Relaxed structures from a DFT study of adsorbed atomic N on the (111) surface of Cu (Fm-3m); unreconstructed, with the A step (close-packed, with a square microfacet), on the vicinal (557) surface with terraces 12.4 Å wide, one N per 7.6 Å of step

They can include metastable forms, forms that only their symmetry keeps from distorting, and reference structures, such as a clean host or a free molecule. Many lattices were held, and may come from another functional.

A slab (84 Cu and 1 N atoms), relaxed in PBEsol with the first 42 atoms held:
85
Lattice="7.5721 0 0 3.786 12.5568 0 0 0 23.7" pbc="T T F"
Cu 3.155 8.561 5.507
Cu 5.679 8.561 5.507
Cu 8.203 8.561 5.507
Cu 4.417 10.718 5.866
Cu 6.941 10.718 5.866
Cu 9.465 10.718 5.866
Cu 1.893 0.317 6.224
Cu 4.417 0.317 6.224
Cu 6.941 0.317 6.224
Cu 3.155 2.473 6.583
Cu 5.679 2.473 6.583
Cu 8.203 2.473 6.583
Cu 1.893 4.63 6.942
Cu 4.417 4.63 6.942
Cu 6.941 4.63 6.942
Cu 3.155 6.786 7.301
Cu 5.679 6.786 7.301
Cu 8.203 6.786 7.301
Cu 4.417 8.942 7.659
Cu 6.941 8.942 7.659
Cu 9.465 8.942 7.659
Cu 5.679 11.098 8.018
Cu 8.203 11.098 8.018
Cu 10.727 11.098 8.018
Cu 0.631 0.698 8.377
Cu 3.155 0.698 8.377
Cu 5.679 0.698 8.377
Cu 1.893 2.854 8.736
Cu 4.417 2.854 8.736
Cu 6.941 2.854 8.736
Cu 3.155 5.01 9.094
Cu 5.679 5.01 9.094
Cu 8.203 5.01 9.094
Cu 4.417 7.166 9.453
Cu 6.941 7.166 9.453
Cu 9.465 7.166 9.453
Cu 3.155 9.322 9.812
Cu 5.679 9.322 9.812
Cu 8.203 9.322 9.812
Cu 4.417 11.479 10.171
Cu 6.941 11.479 10.171
Cu 9.465 11.479 10.171
Cu 1.893 1.074 10.508
Cu 4.417 1.077 10.507
Cu 6.941 1.077 10.507
Cu 3.156 3.239 10.865
Cu 5.679 3.236 10.864
Cu 8.202 3.239 10.865
Cu 1.893 5.4 11.242
Cu 4.419 5.402 11.232
Cu 6.939 5.402 11.232
Cu 3.145 7.54 11.614
Cu 5.679 7.547 11.603
Cu 8.213 7.54 11.614
Cu 4.412 9.708 11.953
Cu 6.946 9.708 11.953
Cu 9.465 9.699 11.963
Cu 5.679 11.865 12.298
Cu 8.198 11.852 12.31
Cu 10.732 11.852 12.31
Cu 0.63 1.467 12.639
Cu 3.156 1.467 12.639
Cu 5.679 1.458 12.64
Cu 1.893 3.636 12.987
Cu 4.42 3.644 12.984
Cu 6.938 3.644 12.984
Cu 3.16 5.779 13.415
Cu 5.679 5.799 13.427
Cu 8.198 5.779 13.415
Cu 4.44 7.938 13.722
Cu 6.918 7.938 13.722
Cu 9.465 7.861 13.823
Cu 5.679 10.127 14.056
Cu 3.231 10.116 14.18
Cu 8.127 10.116 14.18
Cu 4.43 12.263 14.422
Cu 6.928 12.263 14.422
Cu 9.465 12.263 14.422
Cu 1.893 1.816 14.774
Cu 4.418 1.809 14.77
Cu 6.94 1.809 14.77
Cu 3.158 3.908 15.046
Cu 5.679 3.914 15.046
Cu 8.2 3.908 15.046
N 9.465 9.228 15.03

A slab (84 Cu and 1 N atoms), relaxed in PBEsol with the first 42 atoms held:
85
Lattice="7.5721 0 0 3.786 12.5568 0 0 0 23.7" pbc="T T F"
Cu 3.155 8.561 5.507
Cu 5.679 8.561 5.507
Cu 8.203 8.561 5.507
Cu 4.417 10.718 5.866
Cu 6.941 10.718 5.866
Cu 9.465 10.718 5.866
Cu 1.893 0.317 6.224
Cu 4.417 0.317 6.224
Cu 6.941 0.317 6.224
Cu 3.155 2.473 6.583
Cu 5.679 2.473 6.583
Cu 8.203 2.473 6.583
Cu 1.893 4.63 6.942
Cu 4.417 4.63 6.942
Cu 6.941 4.63 6.942
Cu 3.155 6.786 7.301
Cu 5.679 6.786 7.301
Cu 8.203 6.786 7.301
Cu 4.417 8.942 7.659
Cu 6.941 8.942 7.659
Cu 9.465 8.942 7.659
Cu 5.679 11.098 8.018
Cu 8.203 11.098 8.018
Cu 10.727 11.098 8.018
Cu 0.631 0.698 8.377
Cu 3.155 0.698 8.377
Cu 5.679 0.698 8.377
Cu 1.893 2.854 8.736
Cu 4.417 2.854 8.736
Cu 6.941 2.854 8.736
Cu 3.155 5.01 9.094
Cu 5.679 5.01 9.094
Cu 8.203 5.01 9.094
Cu 4.417 7.166 9.453
Cu 6.941 7.166 9.453
Cu 9.465 7.166 9.453
Cu 3.155 9.322 9.812
Cu 5.679 9.322 9.812
Cu 8.203 9.322 9.812
Cu 4.417 11.479 10.171
Cu 6.941 11.479 10.171
Cu 9.465 11.479 10.171
Cu 1.894 1.077 10.509
Cu 4.417 1.074 10.508
Cu 6.94 1.077 10.509
Cu 3.155 3.238 10.86
Cu 5.679 3.238 10.86
Cu 8.203 3.236 10.865
Cu 1.886 5.397 11.248
Cu 4.417 5.404 11.232
Cu 6.948 5.397 11.248
Cu 3.151 7.546 11.608
Cu 5.683 7.546 11.608
Cu 8.203 7.541 11.616
Cu 4.417 9.707 11.949
Cu 6.937 9.694 11.958
Cu 9.469 9.694 11.958
Cu 5.681 11.868 12.301
Cu 8.203 11.853 12.299
Cu 10.725 11.868 12.301
Cu 0.631 1.459 12.639
Cu 3.158 1.466 12.638
Cu 5.676 1.466 12.638
Cu 1.89 3.632 12.985
Cu 4.417 3.646 12.985
Cu 6.944 3.632 12.985
Cu 3.18 5.795 13.414
Cu 5.654 5.795 13.414
Cu 8.203 5.754 13.515
Cu 4.417 7.992 13.713
Cu 6.86 7.991 13.826
Cu 9.546 7.991 13.826
Cu 3.168 10.133 14.082
Cu 5.666 10.133 14.082
Cu 8.203 10.127 14.09
Cu 4.417 12.244 14.433
Cu 6.942 12.235 14.43
Cu 9.464 12.235 14.43
N 8.203 7.154 14.714
Cu 1.899 1.785 14.768
Cu 4.417 1.79 14.77
Cu 6.935 1.785 14.768
Cu 3.156 3.889 15.041
Cu 5.678 3.889 15.041
Cu 8.203 3.846 15.077

A slab (84 Cu and 1 N atoms), relaxed in PBEsol with the first 42 atoms held:
85
Lattice="7.5721 0 0 3.786 12.5568 0 0 0 23.7" pbc="T T F"
Cu 3.155 8.561 5.507
Cu 5.679 8.561 5.507
Cu 8.203 8.561 5.507
Cu 4.417 10.718 5.866
Cu 6.941 10.718 5.866
Cu 9.465 10.718 5.866
Cu 1.893 0.317 6.224
Cu 4.417 0.317 6.224
Cu 6.941 0.317 6.224
Cu 3.155 2.473 6.583
Cu 5.679 2.473 6.583
Cu 8.203 2.473 6.583
Cu 1.893 4.63 6.942
Cu 4.417 4.63 6.942
Cu 6.941 4.63 6.942
Cu 3.155 6.786 7.301
Cu 5.679 6.786 7.301
Cu 8.203 6.786 7.301
Cu 4.417 8.942 7.659
Cu 6.941 8.942 7.659
Cu 9.465 8.942 7.659
Cu 5.679 11.098 8.018
Cu 8.203 11.098 8.018
Cu 10.727 11.098 8.018
Cu 0.631 0.698 8.377
Cu 3.155 0.698 8.377
Cu 5.679 0.698 8.377
Cu 1.893 2.854 8.736
Cu 4.417 2.854 8.736
Cu 6.941 2.854 8.736
Cu 3.155 5.01 9.094
Cu 5.679 5.01 9.094
Cu 8.203 5.01 9.094
Cu 4.417 7.166 9.453
Cu 6.941 7.166 9.453
Cu 9.465 7.166 9.453
Cu 3.155 9.322 9.812
Cu 5.679 9.322 9.812
Cu 8.203 9.322 9.812
Cu 4.417 11.479 10.171
Cu 6.941 11.479 10.171
Cu 9.465 11.479 10.171
Cu 1.897 1.078 10.518
Cu 4.413 1.078 10.518
Cu 6.941 1.079 10.521
Cu 3.155 3.234 10.862
Cu 5.677 3.23 10.872
Cu 8.205 3.23 10.872
Cu 1.89 5.394 11.236
Cu 4.42 5.394 11.236
Cu 6.941 5.396 11.241
Cu 5.679 7.537 11.606
Cu 8.203 7.537 11.606
Cu 3.155 7.555 11.586
Cu 4.419 9.702 11.946
Cu 6.941 9.699 11.948
Cu 9.463 9.702 11.946
Cu 5.679 11.863 12.3
Cu 8.203 11.863 12.3
Cu 10.727 11.862 12.294
Cu 0.65 1.466 12.666
Cu 3.155 1.474 12.675
Cu 5.66 1.466 12.666
Cu 1.903 3.649 12.992
Cu 4.407 3.649 12.992
Cu 6.941 3.633 12.984
Cu 3.155 5.844 13.386
Cu 5.676 5.801 13.441
Cu 8.206 5.801 13.441
Cu 6.941 7.944 13.732
Cu 4.42 7.952 13.729
Cu 9.462 7.952 13.729
Cu 3.155 10.073 14.076
Cu 5.678 10.075 14.076
Cu 8.204 10.075 14.076
Cu 4.413 12.198 14.414
Cu 6.941 12.188 14.408
Cu 9.469 12.198 14.414
Cu 6.941 1.76 14.751
Cu 1.858 1.755 14.876
Cu 4.452 1.755 14.876
Cu 5.705 3.902 15.038
Cu 8.177 3.902 15.038
Cu 3.155 4.109 15.065
N 3.155 2.519 15.922

A slab (84 Cu and 1 N atoms), relaxed in PBEsol with the first 42 atoms held:
85
Lattice="7.5721 0 0 3.786 12.5568 0 0 0 23.7" pbc="T T F"
Cu 3.155 8.561 5.507
Cu 5.679 8.561 5.507
Cu 8.203 8.561 5.507
Cu 4.417 10.718 5.866
Cu 6.941 10.718 5.866
Cu 9.465 10.718 5.866
Cu 1.893 0.317 6.224
Cu 4.417 0.317 6.224
Cu 6.941 0.317 6.224
Cu 3.155 2.473 6.583
Cu 5.679 2.473 6.583
Cu 8.203 2.473 6.583
Cu 1.893 4.63 6.942
Cu 4.417 4.63 6.942
Cu 6.941 4.63 6.942
Cu 3.155 6.786 7.301
Cu 5.679 6.786 7.301
Cu 8.203 6.786 7.301
Cu 4.417 8.942 7.659
Cu 6.941 8.942 7.659
Cu 9.465 8.942 7.659
Cu 5.679 11.098 8.018
Cu 8.203 11.098 8.018
Cu 10.727 11.098 8.018
Cu 0.631 0.698 8.377
Cu 3.155 0.698 8.377
Cu 5.679 0.698 8.377
Cu 1.893 2.854 8.736
Cu 4.417 2.854 8.736
Cu 6.941 2.854 8.736
Cu 3.155 5.01 9.094
Cu 5.679 5.01 9.094
Cu 8.203 5.01 9.094
Cu 4.417 7.166 9.453
Cu 6.941 7.166 9.453
Cu 9.465 7.166 9.453
Cu 3.155 9.322 9.812
Cu 5.679 9.322 9.812
Cu 8.203 9.322 9.812
Cu 4.417 11.479 10.171
Cu 6.941 11.479 10.171
Cu 9.465 11.479 10.171
Cu 1.893 1.081 10.513
Cu 4.413 1.08 10.516
Cu 6.945 1.08 10.516
Cu 3.156 3.236 10.872
Cu 5.679 3.24 10.863
Cu 8.202 3.236 10.872
Cu 1.893 5.403 11.242
Cu 4.417 5.4 11.24
Cu 6.941 5.4 11.24
Cu 3.155 7.545 11.606
Cu 5.679 7.54 11.607
Cu 8.203 7.545 11.606
Cu 9.465 9.709 11.947
Cu 4.418 9.706 11.951
Cu 6.94 9.706 11.951
Cu 5.679 11.868 12.301
Cu 8.202 11.868 12.297
Cu 10.728 11.868 12.297
Cu 5.679 1.475 12.638
Cu 0.648 1.473 12.668
Cu 3.138 1.473 12.668
Cu 1.893 3.654 12.997
Cu 4.415 3.655 12.99
Cu 6.943 3.655 12.99
Cu 3.165 5.812 13.425
Cu 5.679 5.815 13.448
Cu 8.194 5.812 13.425
Cu 9.465 7.948 13.726
Cu 4.416 7.956 13.736
Cu 6.942 7.956 13.736
Cu 3.15 10.081 14.077
Cu 5.679 10.074 14.083
Cu 8.208 10.081 14.077
Cu 4.415 12.194 14.411
Cu 6.943 12.194 14.411
Cu 9.465 12.218 14.416
Cu 4.437 1.793 14.75
Cu 6.922 1.793 14.75
Cu 1.893 1.698 14.901
Cu 5.679 3.95 15.033
Cu 3.234 3.975 15.107
Cu 8.124 3.975 15.107
N 1.893 3.164 15.999

A slab (84 Cu and 1 N atoms), relaxed in PBEsol with the first 42 atoms held:
85
Lattice="7.5721 0 0 3.786 12.5568 0 0 0 23.7" pbc="T T F"
Cu 3.155 8.561 5.507
Cu 5.679 8.561 5.507
Cu 8.203 8.561 5.507
Cu 4.417 10.718 5.866
Cu 6.941 10.718 5.866
Cu 9.465 10.718 5.866
Cu 1.893 0.317 6.224
Cu 4.417 0.317 6.224
Cu 6.941 0.317 6.224
Cu 3.155 2.473 6.583
Cu 5.679 2.473 6.583
Cu 8.203 2.473 6.583
Cu 1.893 4.63 6.942
Cu 4.417 4.63 6.942
Cu 6.941 4.63 6.942
Cu 3.155 6.786 7.301
Cu 5.679 6.786 7.301
Cu 8.203 6.786 7.301
Cu 4.417 8.942 7.659
Cu 6.941 8.942 7.659
Cu 9.465 8.942 7.659
Cu 5.679 11.098 8.018
Cu 8.203 11.098 8.018
Cu 10.727 11.098 8.018
Cu 0.631 0.698 8.377
Cu 3.155 0.698 8.377
Cu 5.679 0.698 8.377
Cu 1.893 2.854 8.736
Cu 4.417 2.854 8.736
Cu 6.941 2.854 8.736
Cu 3.155 5.01 9.094
Cu 5.679 5.01 9.094
Cu 8.203 5.01 9.094
Cu 4.417 7.166 9.453
Cu 6.941 7.166 9.453
Cu 9.465 7.166 9.453
Cu 3.155 9.322 9.812
Cu 5.679 9.322 9.812
Cu 8.203 9.322 9.812
Cu 4.417 11.479 10.171
Cu 6.941 11.479 10.171
Cu 9.465 11.479 10.171
Cu 1.893 1.086 10.515
Cu 4.415 1.085 10.507
Cu 6.943 1.085 10.507
Cu 3.153 3.245 10.866
Cu 5.679 3.248 10.865
Cu 8.205 3.245 10.866
Cu 1.893 5.418 11.248
Cu 4.41 5.415 11.252
Cu 6.948 5.415 11.252
Cu 3.159 7.551 11.613
Cu 5.679 7.552 11.607
Cu 8.2 7.551 11.613
Cu 4.419 9.726 11.95
Cu 6.939 9.726 11.95
Cu 9.465 9.717 11.947
Cu 5.679 11.888 12.302
Cu 8.202 11.885 12.296
Cu 10.728 11.885 12.296
Cu 5.679 1.477 12.639
Cu 0.632 1.49 12.654
Cu 3.154 1.49 12.654
Cu 1.893 3.66 12.982
Cu 4.423 3.655 12.986
Cu 6.935 3.655 12.986
Cu 5.679 5.82 13.429
Cu 3.188 5.864 13.499
Cu 8.17 5.864 13.499
Cu 4.431 7.999 13.729
Cu 6.927 7.999 13.729
Cu 9.465 8.019 13.731
Cu 3.162 10.119 14.082
Cu 5.679 10.124 14.089
Cu 8.196 10.119 14.082
Cu 4.414 12.24 14.428
Cu 6.944 12.24 14.428
Cu 9.465 12.225 14.423
N 1.893 5.124 14.707
Cu 1.893 1.78 14.785
Cu 4.422 1.786 14.781
Cu 6.936 1.786 14.781
Cu 3.218 3.87 15.114
Cu 5.679 3.874 15.057
Cu 8.14 3.87 15.114

A slab (84 Cu and 1 N atoms), relaxed in PBEsol with the first 42 atoms held:
85
Lattice="7.5721 0 0 3.786 12.5568 0 0 0 23.7" pbc="T T F"
Cu 3.155 8.561 5.507
Cu 5.679 8.561 5.507
Cu 8.203 8.561 5.507
Cu 4.417 10.718 5.866
Cu 6.941 10.718 5.866
Cu 9.465 10.718 5.866
Cu 1.893 0.317 6.224
Cu 4.417 0.317 6.224
Cu 6.941 0.317 6.224
Cu 3.155 2.473 6.583
Cu 5.679 2.473 6.583
Cu 8.203 2.473 6.583
Cu 1.893 4.63 6.942
Cu 4.417 4.63 6.942
Cu 6.941 4.63 6.942
Cu 3.155 6.786 7.301
Cu 5.679 6.786 7.301
Cu 8.203 6.786 7.301
Cu 4.417 8.942 7.659
Cu 6.941 8.942 7.659
Cu 9.465 8.942 7.659
Cu 5.679 11.098 8.018
Cu 8.203 11.098 8.018
Cu 10.727 11.098 8.018
Cu 0.631 0.698 8.377
Cu 3.155 0.698 8.377
Cu 5.679 0.698 8.377
Cu 1.893 2.854 8.736
Cu 4.417 2.854 8.736
Cu 6.941 2.854 8.736
Cu 3.155 5.01 9.094
Cu 5.679 5.01 9.094
Cu 8.203 5.01 9.094
Cu 4.417 7.166 9.453
Cu 6.941 7.166 9.453
Cu 9.465 7.166 9.453
Cu 3.155 9.322 9.812
Cu 5.679 9.322 9.812
Cu 8.203 9.322 9.812
Cu 4.417 11.479 10.171
Cu 6.941 11.479 10.171
Cu 9.465 11.479 10.171
Cu 1.891 1.066 10.516
Cu 4.417 1.071 10.508
Cu 6.943 1.066 10.516
Cu 3.155 3.227 10.864
Cu 5.679 3.227 10.864
Cu 8.203 3.224 10.865
Cu 1.894 5.388 11.231
Cu 4.417 5.391 11.233
Cu 6.94 5.388 11.231
Cu 3.156 7.532 11.601
Cu 5.678 7.532 11.601
Cu 8.203 7.528 11.591
Cu 4.417 9.694 11.96
Cu 6.929 9.689 11.95
Cu 9.477 9.689 11.95
Cu 5.67 11.838 12.321
Cu 8.203 11.84 12.298
Cu 10.736 11.838 12.321
Cu 3.153 1.448 12.641
Cu 5.681 1.448 12.641
Cu 0.631 1.439 12.658
Cu 1.895 3.637 12.984
Cu 4.417 3.633 12.983
Cu 6.939 3.637 12.984
Cu 3.154 5.788 13.423
Cu 5.68 5.788 13.423
Cu 8.203 5.784 13.417
Cu 4.417 7.907 13.718
Cu 6.952 7.913 13.716
Cu 9.454 7.913 13.716
Cu 8.203 10.059 14.048
Cu 3.089 10.024 14.158
Cu 5.745 10.024 14.158
Cu 6.963 12.236 14.417
Cu 9.443 12.236 14.417
Cu 4.417 12.282 14.532
Cu 1.898 1.828 14.759
Cu 4.417 1.806 14.771
Cu 6.936 1.828 14.759
Cu 3.16 3.915 15.046
Cu 5.674 3.915 15.046
Cu 8.203 3.928 15.047
N 4.417 10.61 15.256
